Relaxed structures: amorphous Ti0.8Nb0.2O2.1 on 4H-SiC

The learned potential PET-MAD made the insulator by melting and quenching. DFT then relaxed each cell, the stacks only partly.

A periodic stack with two interfaces, and hydrogen caps where the channel is cut (C120H24Nb6O75Si120Ti24), relaxed in r2SCAN:
369
Lattice="9.2284 5.328 0 -9.2284 5.328 0 0 0 44.7932" pbc="T T T"
Si -1.525 2.647 0.018
Si -6.164 5.303 0.047
Si 6.154 5.297 0.025
Si -1.536 7.991 0.024
Si 1.547 7.996 0.006
Si 4.612 7.979 0.027
Si -0.022 10.629 0.035
C 1.54 4.431 0.545
C 0.003 1.755 0.625
C -4.618 4.429 0.619
C 4.588 4.425 0.567
C -3.086 7.075 0.57
C 0.007 7.089 0.599
C 3.072 7.106 0.648
C 6.155 7.089 0.609
C 1.526 9.761 0.64
C -1.525 4.414 0.666
C -6.172 7.08 0.651
C -1.544 9.755 0.683
Si 0.002 1.772 2.517
Si -4.615 4.439 2.516
Si -1.534 4.435 2.527
Si 1.54 4.438 2.483
Si 4.606 4.437 2.49
Si -6.157 7.1 2.525
Si -3.079 7.097 2.493
Si 0.003 7.099 2.504
Si 3.074 7.102 2.518
Si 6.154 7.101 2.511
Si -1.538 9.767 2.538
Si 1.536 9.766 2.526
C -1.538 0.888 3.142
C 1.538 0.888 3.142
C -6.152 3.552 3.142
C -3.076 3.552 3.142
C 0 3.552 3.142
C 3.076 3.552 3.142
C 6.152 3.552 3.142
C -4.614 6.216 3.142
C -1.538 6.216 3.142
C 1.538 6.216 3.142
C 4.614 6.216 3.142
C 0 8.88 3.142
Si -1.538 0.888 5.036
Si 1.538 0.888 5.036
Si -6.152 3.552 5.036
Si -3.076 3.552 5.036
Si 0 3.552 5.036
Si 3.076 3.552 5.036
Si 6.152 3.552 5.036
Si -4.614 6.216 5.036
Si -1.538 6.216 5.036
Si 1.538 6.216 5.036
Si 4.614 6.216 5.036
Si 0 8.88 5.036
C -3.076 1.776 5.666
C 0 1.776 5.666
C 3.076 1.776 5.666
C -7.69 4.44 5.666
C -4.614 4.44 5.666
C -1.538 4.44 5.666
C 1.538 4.44 5.666
C 4.614 4.44 5.666
C 7.69 4.44 5.666
C -3.076 7.104 5.666
C 0 7.104 5.666
C 3.076 7.104 5.666
Si -3.076 1.776 7.554
Si 0 1.776 7.554
Si 3.076 1.776 7.554
Si -7.69 4.44 7.554
Si -4.614 4.44 7.554
Si -1.538 4.44 7.554
Si 1.538 4.44 7.554
Si 4.614 4.44 7.554
Si 7.69 4.44 7.554
Si -3.076 7.104 7.554
Si 0 7.104 7.554
Si 3.076 7.104 7.554
C 0 0 8.178
C -4.614 2.664 8.178
C -1.538 2.664 8.178
C 1.538 2.664 8.178
C 4.614 2.664 8.178
C -6.152 5.328 8.178
C -3.076 5.328 8.178
C 0 5.328 8.178
C 3.076 5.328 8.178
C 6.152 5.328 8.178
C -1.538 7.992 8.178
C 1.538 7.992 8.178
Si 0 0 10.071
Si -4.614 2.664 10.071
Si -1.538 2.664 10.071
Si 1.538 2.664 10.071
Si 4.614 2.664 10.071
Si -6.152 5.328 10.071
Si -3.076 5.328 10.071
Si 0 5.328 10.071
Si 3.076 5.328 10.071
Si 6.152 5.328 10.071
Si -1.538 7.992 10.071
Si 1.538 7.992 10.071
C -3.076 1.776 10.702
C 0 1.776 10.702
C 3.076 1.776 10.702
C -7.69 4.44 10.702
C -4.614 4.44 10.702
C -1.538 4.44 10.702
C 1.538 4.44 10.702
C 4.614 4.44 10.702
C 7.69 4.44 10.702
C -3.076 7.104 10.702
C 0 7.104 10.702
C 3.076 7.104 10.702
H -3.076 1.776 11.772
H 0 1.776 11.772
H 3.076 1.776 11.772
H -7.69 4.44 11.772
H -4.614 4.44 11.772
H -1.538 4.44 11.772
H 1.538 4.44 11.772
H 4.614 4.44 11.772
H 7.69 4.44 11.772
H -3.076 7.104 11.772
H 0 7.104 11.772
H 3.076 7.104 11.772
H -3.076 1.776 15.632
H 0 1.776 15.632
H 3.076 1.776 15.632
H -7.69 4.44 15.632
H -4.614 4.44 15.632
H -1.538 4.44 15.632
H 1.538 4.44 15.632
H 4.614 4.44 15.632
H 7.69 4.44 15.632
H -3.076 7.104 15.632
H 0 7.104 15.632
H 3.076 7.104 15.632
C -3.076 1.776 16.702
C 0 1.776 16.702
C 3.076 1.776 16.702
C -7.69 4.44 16.702
C -4.614 4.44 16.702
C -1.538 4.44 16.702
C 1.538 4.44 16.702
C 4.614 4.44 16.702
C 7.69 4.44 16.702
C -3.076 7.104 16.702
C 0 7.104 16.702
C 3.076 7.104 16.702
Si 0 0 17.333
Si -4.614 2.664 17.333
Si -1.538 2.664 17.333
Si 1.538 2.664 17.333
Si 4.614 2.664 17.333
Si -6.152 5.328 17.333
Si -3.076 5.328 17.333
Si 0 5.328 17.333
Si 3.076 5.328 17.333
Si 6.152 5.328 17.333
Si -1.538 7.992 17.333
Si 1.538 7.992 17.333
C 0 0 19.227
C -4.614 2.664 19.227
C -1.538 2.664 19.227
C 1.538 2.664 19.227
C 4.614 2.664 19.227
C -6.152 5.328 19.227
C -3.076 5.328 19.227
C 0 5.328 19.227
C 3.076 5.328 19.227
C 6.152 5.328 19.227
C -1.538 7.992 19.227
C 1.538 7.992 19.227
Si -3.076 1.776 19.85
Si 0 1.776 19.85
Si 3.076 1.776 19.85
Si -7.69 4.44 19.85
Si -4.614 4.44 19.85
Si -1.538 4.44 19.85
Si 1.538 4.44 19.85
Si 4.614 4.44 19.85
Si 7.69 4.44 19.85
Si -3.076 7.104 19.85
Si 0 7.104 19.85
Si 3.076 7.104 19.85
C -3.076 1.776 21.738
C 0 1.776 21.738
C 3.076 1.776 21.738
C -7.69 4.44 21.738
C -4.614 4.44 21.738
C -1.538 4.44 21.738
C 1.538 4.44 21.738
C 4.614 4.44 21.738
C 7.69 4.44 21.738
C -3.076 7.104 21.738
C 0 7.104 21.738
C 3.076 7.104 21.738
Si -1.538 0.888 22.368
Si 1.538 0.888 22.368
Si -6.152 3.552 22.368
Si -3.076 3.552 22.368
Si 0 3.552 22.368
Si 3.076 3.552 22.368
Si 6.152 3.552 22.368
Si -4.614 6.216 22.368
Si -1.538 6.216 22.368
Si 1.538 6.216 22.368
Si 4.614 6.216 22.368
Si 0 8.88 22.368
C -1.538 0.888 24.262
C 1.538 0.888 24.262
C -6.152 3.552 24.262
C -3.076 3.552 24.262
C 0 3.552 24.262
C 3.076 3.552 24.262
C 6.152 3.552 24.262
C -4.614 6.216 24.262
C -1.538 6.216 24.262
C 1.538 6.216 24.262
C 4.614 6.216 24.262
C 0 8.88 24.262
Si 0.007 1.776 24.902
Si -7.69 4.449 24.899
Si -4.611 4.433 24.911
Si -1.537 4.434 24.895
Si 1.535 4.449 24.892
Si 4.614 4.441 24.879
Si 7.692 4.442 24.888
Si -6.149 7.102 24.891
Si -3.074 7.107 24.892
Si 0 7.106 24.882
Si 3.072 7.107 24.903
Si 6.151 7.103 24.891
C 4.609 4.449 26.748
C 0.028 1.788 26.805
C -4.604 4.426 26.834
C -1.535 4.424 26.777
C -7.68 4.476 26.796
C 1.53 4.479 26.784
C 7.698 4.454 26.77
C -6.135 7.108 26.78
C -3.067 7.115 26.786
C 0 7.122 26.752
C 3.059 7.125 26.812
C 6.152 7.099 26.767
Si -0.003 0.015 27.43
Si -1.536 2.642 27.406
Si 1.571 2.707 27.381
Si 4.621 2.681 27.391
Si -6.129 5.342 27.421
Si -3.054 5.327 27.396
Si 3.083 5.343 27.381
Si 6.147 5.323 27.382
Si -0.026 5.358 27.41
Si -1.519 8.011 27.373
Si 1.509 8.03 27.397
Si 4.625 7.957 27.446
O -1.526 2.438 29.023
O 4.629 2.776 29.04
O 1.776 2.898 28.992
O 3.196 5.3 29.046
O 6.122 5.255 29.024
O -2.946 5.381 29.026
O -0.201 5.49 29.022
O -1.494 8.037 29.046
O 1.32 8.208 29.015
O 9.128 5.301 29.09
O -6.044 5.387 29.078
O 4.622 7.721 29.075
Ti -1.634 5.95 30.136
Ti 2.865 3.76 30.184
Ti -3.125 8.729 30.228
Ti -1.293 1.121 30.276
Ti 4.611 6.341 30.299
Ti 0.205 8.842 30.311
Nb -6.321 5.626 30.928
O 4.614 4.349 31.025
O -2.774 7.224 31.026
O 7.659 4.442 31.113
O 2.598 2.12 31.327
O -7.765 4.507 31.294
O 1.612 4.6 31.293
O 6.216 6.533 31.268
O 0.299 7.268 31.276
O -0.157 1.857 31.375
O -1.577 4.613 31.352
O 3.279 6.811 31.479
O -4.951 5.357 32.046
Ti 1.585 6.246 32.191
Ti 1.158 2.749 32.659
Ti 6.556 5.114 32.736
Ti -1.961 4.126 33.022
O -3.305 2.933 33.267
O 6.03 3.524 33.264
O 2.565 3.811 33.49
O 4.909 5.663 33.585
O 0.216 5.967 33.6
O 1.218 1.391 33.735
O -0.399 3.268 33.704
O -2.771 5.555 33.739
O -5.73 3.876 33.813
O 7.803 5.718 33.916
O 2.451 6.768 33.937
Ti 4.275 3.801 34.016
Nb 4.27 7.516 34.055
Nb -4.622 5.437 34.233
O -5.008 7.176 34.205
Ti -0.432 1.581 34.769
Nb 0.766 6.572 35.275
O 4.243 4.082 35.833
O -6.08 5.314 35.769
O 4.77 7.723 35.794
O -1.662 2.469 35.925
O 1.326 8.345 35.857
O -3.511 5.021 36.049
O -0.934 6.596 36.101
O 0.456 0.686 36.151
O 1.602 5.244 36.3
Nb -7.554 4.735 36.649
Ti -2.976 3.245 36.796
Ti 3.045 4.391 37.099
Ti -2.353 6.027 37.177
O -1.868 4.537 37.835
O 2.785 2.802 38.021
O 0.143 9.49 38.077
O 3.819 5.542 38.225
O -3.527 2.432 38.358
O -6.696 5.196 38.361
O -3.975 6.501 38.36
O 6.653 5.049 38.658
O -1.785 7.505 38.714
Ti -5.758 6.645 38.765
Ti 5.265 6.207 39.095
Nb -1.176 9.257 39.228
Ti -3.107 6.996 40.099
O -5.143 6.918 40.561
O -2.201 5.684 40.798
O 4.586 6.448 40.782
O -2.708 8.662 40.821
O -0.078 9.006 40.899
O -0.494 3.271 40.981
O 7.881 5.865 40.972
O 2.734 8.588 40.971
O -7.745 6.116 41.18
Ti -0.213 1.7 41.78
Ti 1.486 9.496 41.79
Ti 3.483 7.135 42.037
Ti -1.447 4.498 42.106
Ti -6.217 6.907 42.183
Ti -1.762 9.637 42.153
O 1.548 2.462 43.108
O -0.17 5.263 43.122
O 3.043 5.636 43.093
O -1.386 2.678 43.162
O -2.912 4.993 43.184
O 6.272 5.196 43.187
O -6.251 5.322 43.152
O -4.907 7.78 43.151
O 4.581 7.961 43.179
O 1.662 8.12 43.16
O -1.496 8.151 43.201
O -0.086 10.578 43.163
Si 3.065 5.369 44.714
Si 1.532 2.634 44.775
Si -3.054 5.263 44.78
Si -0.023 5.312 44.774
Si -4.651 7.954 44.775

A periodic stack with two interfaces, and hydrogen caps where the channel is cut (C120H24Nb6O75Si120Ti24), relaxed in r2SCAN:
369
Lattice="9.2284 5.328 0 -9.2284 5.328 0 0 0 46.0987" pbc="T T T"
Si -1.5 2.646 0.012
Si -4.593 2.665 0.026
Si -9.187 5.345 -0.004
Si -3.07 5.325 0.008
Si 3.097 5.343 0.008
Si 6.156 5.336 0.023
Si 1.535 8.007 0.024
Si -6.128 5.348 0.06
C -3.053 1.78 0.626
C 0.029 1.772 0.65
C 3.111 1.814 0.591
C -4.605 4.44 0.629
C -1.532 4.432 0.616
C 1.549 4.441 0.566
C 4.624 4.451 0.645
C 7.712 4.466 0.612
C -3.044 7.106 0.619
C -0.002 7.087 0.59
C 3.08 7.118 0.627
C -7.668 4.452 0.654
Si -3.07 1.775 2.516
Si 0.006 1.772 2.521
Si 3.083 1.788 2.501
Si -7.688 4.442 2.525
Si -4.614 4.437 2.521
Si -1.536 4.44 2.506
Si 1.539 4.438 2.492
Si 4.615 4.439 2.519
Si 7.695 4.447 2.509
Si -3.068 7.104 2.508
Si -0.005 7.094 2.498
Si 3.076 7.107 2.515
C -1.538 0.888 3.142
C 1.538 0.888 3.142
C -6.152 3.552 3.142
C -3.076 3.552 3.142
C 0 3.552 3.142
C 3.076 3.552 3.142
C 6.152 3.552 3.142
C -4.614 6.216 3.142
C -1.538 6.216 3.142
C 1.538 6.216 3.142
C 4.614 6.216 3.142
C 0 8.88 3.142
Si -1.538 0.888 5.036
Si 1.538 0.888 5.036
Si -6.152 3.552 5.036
Si -3.076 3.552 5.036
Si 0 3.552 5.036
Si 3.076 3.552 5.036
Si 6.152 3.552 5.036
Si -4.614 6.216 5.036
Si -1.538 6.216 5.036
Si 1.538 6.216 5.036
Si 4.614 6.216 5.036
Si 0 8.88 5.036
C -3.076 1.776 5.666
C 0 1.776 5.666
C 3.076 1.776 5.666
C -7.69 4.44 5.666
C -4.614 4.44 5.666
C -1.538 4.44 5.666
C 1.538 4.44 5.666
C 4.614 4.44 5.666
C 7.69 4.44 5.666
C -3.076 7.104 5.666
C 0 7.104 5.666
C 3.076 7.104 5.666
Si -3.076 1.776 7.554
Si 0 1.776 7.554
Si 3.076 1.776 7.554
Si -7.69 4.44 7.554
Si -4.614 4.44 7.554
Si -1.538 4.44 7.554
Si 1.538 4.44 7.554
Si 4.614 4.44 7.554
Si 7.69 4.44 7.554
Si -3.076 7.104 7.554
Si 0 7.104 7.554
Si 3.076 7.104 7.554
C 0 0 8.178
C -4.614 2.664 8.178
C -1.538 2.664 8.178
C 1.538 2.664 8.178
C 4.614 2.664 8.178
C -6.152 5.328 8.178
C -3.076 5.328 8.178
C 0 5.328 8.178
C 3.076 5.328 8.178
C 6.152 5.328 8.178
C -1.538 7.992 8.178
C 1.538 7.992 8.178
Si 0 0 10.071
Si -4.614 2.664 10.071
Si -1.538 2.664 10.071
Si 1.538 2.664 10.071
Si 4.614 2.664 10.071
Si -6.152 5.328 10.071
Si -3.076 5.328 10.071
Si 0 5.328 10.071
Si 3.076 5.328 10.071
Si 6.152 5.328 10.071
Si -1.538 7.992 10.071
Si 1.538 7.992 10.071
C -3.076 1.776 10.702
C 0 1.776 10.702
C 3.076 1.776 10.702
C -7.69 4.44 10.702
C -4.614 4.44 10.702
C -1.538 4.44 10.702
C 1.538 4.44 10.702
C 4.614 4.44 10.702
C 7.69 4.44 10.702
C -3.076 7.104 10.702
C 0 7.104 10.702
C 3.076 7.104 10.702
H -3.076 1.776 11.772
H 0 1.776 11.772
H 3.076 1.776 11.772
H -7.69 4.44 11.772
H -4.614 4.44 11.772
H -1.538 4.44 11.772
H 1.538 4.44 11.772
H 4.614 4.44 11.772
H 7.69 4.44 11.772
H -3.076 7.104 11.772
H 0 7.104 11.772
H 3.076 7.104 11.772
H -3.076 1.776 15.632
H 0 1.776 15.632
H 3.076 1.776 15.632
H -7.69 4.44 15.632
H -4.614 4.44 15.632
H -1.538 4.44 15.632
H 1.538 4.44 15.632
H 4.614 4.44 15.632
H 7.69 4.44 15.632
H -3.076 7.104 15.632
H 0 7.104 15.632
H 3.076 7.104 15.632
C -3.076 1.776 16.702
C 0 1.776 16.702
C 3.076 1.776 16.702
C -7.69 4.44 16.702
C -4.614 4.44 16.702
C -1.538 4.44 16.702
C 1.538 4.44 16.702
C 4.614 4.44 16.702
C 7.69 4.44 16.702
C -3.076 7.104 16.702
C 0 7.104 16.702
C 3.076 7.104 16.702
Si 0 0 17.333
Si -4.614 2.664 17.333
Si -1.538 2.664 17.333
Si 1.538 2.664 17.333
Si 4.614 2.664 17.333
Si -6.152 5.328 17.333
Si -3.076 5.328 17.333
Si 0 5.328 17.333
Si 3.076 5.328 17.333
Si 6.152 5.328 17.333
Si -1.538 7.992 17.333
Si 1.538 7.992 17.333
C 0 0 19.227
C -4.614 2.664 19.227
C -1.538 2.664 19.227
C 1.538 2.664 19.227
C 4.614 2.664 19.227
C -6.152 5.328 19.227
C -3.076 5.328 19.227
C 0 5.328 19.227
C 3.076 5.328 19.227
C 6.152 5.328 19.227
C -1.538 7.992 19.227
C 1.538 7.992 19.227
Si -3.076 1.776 19.85
Si 0 1.776 19.85
Si 3.076 1.776 19.85
Si -7.69 4.44 19.85
Si -4.614 4.44 19.85
Si -1.538 4.44 19.85
Si 1.538 4.44 19.85
Si 4.614 4.44 19.85
Si 7.69 4.44 19.85
Si -3.076 7.104 19.85
Si 0 7.104 19.85
Si 3.076 7.104 19.85
C -3.076 1.776 21.738
C 0 1.776 21.738
C 3.076 1.776 21.738
C -7.69 4.44 21.738
C -4.614 4.44 21.738
C -1.538 4.44 21.738
C 1.538 4.44 21.738
C 4.614 4.44 21.738
C 7.69 4.44 21.738
C -3.076 7.104 21.738
C 0 7.104 21.738
C 3.076 7.104 21.738
Si -1.538 0.888 22.369
Si 1.538 0.888 22.369
Si -6.152 3.552 22.369
Si -3.076 3.552 22.369
Si 0 3.552 22.369
Si 3.076 3.552 22.369
Si 6.152 3.552 22.369
Si -4.614 6.216 22.369
Si -1.538 6.216 22.369
Si 1.538 6.216 22.369
Si 4.614 6.216 22.369
Si 0 8.88 22.369
C -1.538 0.888 24.262
C 1.538 0.888 24.262
C -6.152 3.552 24.262
C -3.076 3.552 24.262
C 0 3.552 24.262
C 3.076 3.552 24.262
C 6.152 3.552 24.262
C -4.614 6.216 24.262
C -1.538 6.216 24.262
C 1.538 6.216 24.262
C 4.614 6.216 24.262
C 0 8.88 24.262
Si 0 1.771 24.904
Si 3.075 1.776 24.885
Si -4.62 4.439 24.871
Si -1.538 4.439 24.893
Si 1.543 4.436 24.879
Si 4.611 4.438 24.89
Si 7.686 4.44 24.923
Si -3.084 7.102 24.87
Si 0 7.106 24.899
Si 3.071 7.099 24.917
Si 6.146 7.096 24.905
Si 1.537 9.765 24.881
C -4.636 4.437 26.735
C -3.109 7.092 26.731
C 1.529 9.764 26.742
C -0.011 1.762 26.809
C 3.065 1.774 26.78
C -1.544 4.434 26.803
C 1.543 4.423 26.753
C 4.595 4.429 26.778
C -0.013 7.103 26.799
C 3.053 7.088 26.843
C 6.123 7.087 26.809
C 7.667 4.432 26.858
Si -6.173 5.318 27.349
Si -3.109 5.32 27.343
Si -1.562 2.641 27.396
Si -4.638 2.685 27.418
Si 1.528 2.655 27.397
Si 0.021 5.32 27.367
Si 3.067 5.298 27.43
Si -1.583 7.949 27.403
Si -4.624 7.985 27.385
Si 1.512 8.017 27.442
Si 0.012 10.632 27.45
Si 6.103 5.311 27.46
O -1.607 2.591 29.023
O -4.663 2.885 29.023
O 0.268 5.251 28.993
O -6.199 5.351 29.012
O -3.23 5.365 28.987
O -1.796 7.731 29.002
O 1.639 2.713 29.061
O 3.066 5.096 29.111
O -9.047 5.236 29.063
O 5.85 5.236 29.109
O -4.608 7.995 29.065
O 1.449 8.208 29.06
Ti 1.456 4.453 30.1
Ti -2.979 6.864 30.136
Ti -4.792 4.242 30.293
Ti 4.748 4.391 30.303
Ti 1.31 9.635 30.261
Ti -6.313 6.96 30.35
Ti -1.832 2.819 30.779
O -4.681 6.178 30.941
O -6.282 3.783 31.107
O -7.55 6.082 31.14
O 2.962 3.409 31.153
O -3.264 3.735 31.237
O -0.305 3.842 31.18
O -3.117 8.548 31.203
O -1.641 6.433 31.366
O -0.075 9.005 31.486
O 1.499 5.521 31.629
O -2.022 1.268 31.737
O 4.467 5.306 31.844
Nb -1.484 8.299 32.337
Ti -0.26 5.289 32.407
Ti 3.03 4.622 32.873
Ti 6.857 6.139 33.417
O 7.125 4.305 33.542
O -0.662 6.986 33.537
O -1.519 4.574 33.561
O 0.918 4.185 33.734
O 3.883 3.469 33.949
O 2.889 6.065 34.063
O -0.997 1.673 34.251
O 5.482 6.946 34.326
O -3.278 6.925 34.758
Nb -0.371 3.324 34.851
Ti -1.723 6.054 34.948
Ti 4.867 2.98 35.532
Nb 4.1 6.326 35.46
O -1.447 4.355 35.943
O 5.015 4.816 35.978
O -0.619 6.76 36.187
O 0.681 2.64 36.332
O 3.432 2.647 36.619
O 2.176 5.204 36.597
O 3.818 7.516 36.854
O -3.171 8.065 37.069
Ti 0.66 6.168 37.339
Nb 1.931 3.468 37.438
O 1.328 7.612 37.981
O 0.512 4.607 38.398
Ti 3.144 7.58 38.677
Nb -3.298 8.185 38.878
O 2.211 2.963 39.267
O 5.124 4.442 39.43
O 2.643 5.977 39.49
O -4.573 7.015 39.505
O 4.784 7.179 39.53
O -1.587 7.875 39.559
O 2.762 8.962 39.855
Ti 1.23 4.455 40.378
Ti 4.276 5.775 40.5
O -0.019 5.753 40.608
Ti 3.555 2.615 40.822
Ti -0.869 7.227 41.147
O 2.955 4.354 41.258
Ti 2.899 8.897 41.617
O 0.546 3.403 41.707
O -4.12 8.227 41.801
O 2.71 1.587 41.976
O -4.844 4.509 41.994
O 3.527 7.131 42.012
O 0.71 7.772 41.992
O -2.249 6.542 42.119
O 5.348 5.367 42.161
O -1.439 9.114 42.193
O -1.973 3.886 42.37
O -7.712 4.682 42.397
Ti -3.212 5.09 42.696
Nb 6.117 3.715 43.123
Ti -0.407 3.656 43.309
Ti 0.192 8.896 43.331
Ti -7.356 6.229 43.446
Ti 4.401 6.386 43.48
O 1.414 2.526 44.401
O -0.056 5.101 44.388
O -9.005 5.33 44.433
O -1.491 8.243 44.448
O -1.33 2.586 44.491
O -3.165 5.301 44.487
O 6.029 5.327 44.461
O 3.214 5.444 44.46
O -6.147 5.485 44.512
O 4.691 7.88 44.483
O 1.384 8.095 44.506
O -4.285 8.157 44.451
Si -0.007 5.303 46.039
Si 1.54 2.655 46.066
Si -4.543 8.023 46.068
Si -1.521 8.019 46.087
